Relaxed surfaces of Ti3N2C4Ta3 (P-3m1)

Miller indices refer to the conventional cell with roughly a = 3.1 Å, c = 15.1 Å. A slab's termination, or an adsorbate's site, needn't be the most stable one. Unless it was free, the lattice is the bulk crystal's, which may come from another functional.

A (01-14) slab (20 C, 10 N, 15 Ta and 15 Ti atoms), relaxed in r2SCAN:
60
Lattice="3.0941 0 0 0 18.5288 0 0 0 23.7959" pbc="T T F"
C 0 6.19 7.337
C 0 3.003 7.366
C 0 9.388 7.432
Ta 1.547 4.593 7.533
C 0 18.384 7.512
Ta 1.547 1.412 7.602
Ta 1.547 7.786 7.563
N 0 12.473 7.627
Ti 1.547 10.912 7.665
N 0 15.377 7.665
Ti 1.547 13.935 7.8
Ti 1.547 16.91 7.754
C 1.547 4.585 9.622
Ta 0 6.164 9.645
C 1.547 1.431 9.681
Ta 0 3.006 9.69
C 1.547 7.745 9.664
Ta 0 9.341 9.688
C 1.547 10.906 9.724
Ti 0 12.396 9.781
N 1.547 13.955 9.78
Ti 0 15.459 9.799
N 1.547 16.937 9.772
Ti 0 18.448 9.757
Ti 1.547 1.475 11.847
C 0 2.978 11.873
Ta 1.547 4.557 11.862
C 0 6.143 11.873
Ta 1.547 7.714 11.898
C 0 9.286 11.923
Ta 1.547 10.872 11.934
C 0 12.451 11.923
Ti 1.547 13.954 11.948
N 0 15.489 11.912
Ti 1.547 16.979 11.898
N 0 18.468 11.884
N 1.547 1.474 14.016
Ti 0 3.033 14.015
Ti 0 15.51 14.039
N 1.547 17.02 14.023
Ti 0 18.499 13.997
C 1.547 4.523 14.072
Ta 0 6.087 14.108
C 1.547 7.683 14.132
Ta 0 12.422 14.106
C 1.547 13.998 14.114
Ta 0 9.264 14.151
C 1.547 10.843 14.174
Ti 1.547 1.494 15.996
Ti 1.547 17.047 16.042
N 0 0.052 16.131
Ti 1.547 4.517 16.131
N 0 2.956 16.169
Ta 1.547 7.642 16.233
Ta 1.547 14.017 16.194
Ta 1.547 10.836 16.263
C 0 15.573 16.284
C 0 6.041 16.364
C 0 12.426 16.43
C 0 9.238 16.459

A (01-13) slab (20 C, 10 N, 15 Ta and 15 Ti atoms), relaxed in r2SCAN with the first 21 atoms held:
60
Lattice="3.0941 0 0 -1.5471 17.1188 0 0 0 26.5295" pbc="T T F"
Ti 1.547 16.645 11.316
N 1.547 1.053 11.516
Ti 0 2.517 11.749
N 1.547 3.98 11.982
Ti 0 5.507 12.182
C 1.547 6.994 12.402
Ta 0 8.556 12.584
C 1.547 10.135 12.755
Ta 0 11.705 12.932
C 1.547 13.275 13.109
Ta 0 14.855 13.28
C 1.547 16.416 13.461
Ti 1.547 0.784 13.682
N 0 2.311 13.881
Ti 1.547 3.775 14.115
N 0 5.238 14.348
Ti 1.547 6.766 14.547
C 0 8.253 14.768
Ta 1.547 9.814 14.949
C 0 11.394 15.121
Ta 1.547 12.964 15.298
C 1.547 4.481 7.638
Ti 0 3.134 7.716
C 1.547 7.606 7.911
Ta 0 6.063 7.966
Ta 0 9.142 8.278
C 1.547 10.736 8.258
Ta 0 12.282 8.635
C 1.547 13.882 8.665
Ti 0 15.35 9.056
N 1.547 16.937 9.178
Ti 1.547 1.171 9.459
N 0 2.751 9.645
Ti 1.547 4.262 9.901
C 0 5.763 10.027
Ta 1.547 7.3 10.243
C 0 8.88 10.344
Ta 1.547 10.441 10.567
C 0 12.009 10.715
Ta 1.547 13.586 10.908
C 0 15.145 11.103
C 0 14.531 15.506
Ta 1.547 16.102 15.623
C 1.547 0.523 15.848
Ti 0 2.018 15.989
N 1.547 3.505 16.212
Ti 0 4.949 16.401
N 1.547 6.454 16.653
Ti 0 8.12 17.04
C 1.547 9.594 17.176
Ta 0 11.173 17.214
C 1.547 12.689 17.614
Ta 0 14.258 17.581
Ta 1.547 0.247 17.916
C 1.547 15.794 17.943
C 0 1.743 18.227
Ti 1.547 3.237 18.203
N 0 4.632 18.477
Ti 1.547 6.221 18.598
N 0 7.34 18.834
